Relaxed surfaces of WAs2 (C2/m)

Miller indices refer to the conventional cell with roughly a = 9.1 Å, b = 3.4 Å, c = 7.7 Å, beta = 119.4°. A slab's termination, or an adsorbate's site, needn't be the most stable one. Unless it was free, the lattice is the bulk crystal's, which may come from another functional.

A (20-1) slab with N added as an adsorbate (As16NW8), relaxed in RPBE with the first 12 atoms held:
25
Lattice="6.745 0 0 1.6862 6.8413 0 0 0 22.0729" pbc="T T F"
As 3.373 0.959 6.04
As 6.745 0.959 6.04
As 1.686 4.133 6.256
As 5.059 4.133 6.256
W 3.373 5.999 7.15
W 6.745 5.999 7.15
W 1.686 1.923 7.962
W 5.059 1.923 7.962
As 3.373 3.831 8.556
As 6.745 3.831 8.556
As 1.686 6.801 8.93
As 5.058 6.801 8.93
As 1.703 1.652 10.653
As 5.034 1.675 10.678
As 3.362 4.638 11.013
As 6.768 4.581 11.025
W 5.127 6.52 11.6
W 1.632 6.57 11.559
W 3.281 2.537 12.524
W 6.856 2.478 12.523
As 5.11 4.292 13.34
As 1.647 4.568 13.35
As 5.048 0.616 13.531
N 1.706 1.928 13.63
As 3.388 6.841 13.591

A (20-1) slab with N added as an adsorbate (As16NW8), relaxed in RPBE with the first 12 atoms held:
25
Lattice="6.745 0 0 1.6862 6.8413 0 0 0 22.0729" pbc="T T F"
As 3.373 0.959 6.04
As 6.745 0.959 6.04
As 1.686 4.133 6.256
As 5.059 4.133 6.256
W 3.373 5.999 7.15
W 6.745 5.999 7.15
W 1.686 1.923 7.962
W 5.059 1.923 7.962
As 3.373 3.831 8.556
As 6.745 3.831 8.556
As 1.686 6.801 8.93
As 5.058 6.801 8.93
As 5.056 1.574 10.657
As 1.687 1.784 10.652
As 3.373 4.573 10.928
As 6.75 4.646 11.036
W 1.736 6.52 11.619
W 5.007 6.526 11.626
W 6.71 2.498 12.448
W 3.431 2.547 12.485
N 3.362 6.611 12.828
As 1.673 4.288 13.422
As 5.099 4.32 13.357
As 5.056 0.643 13.528
As 1.681 1.316 13.998
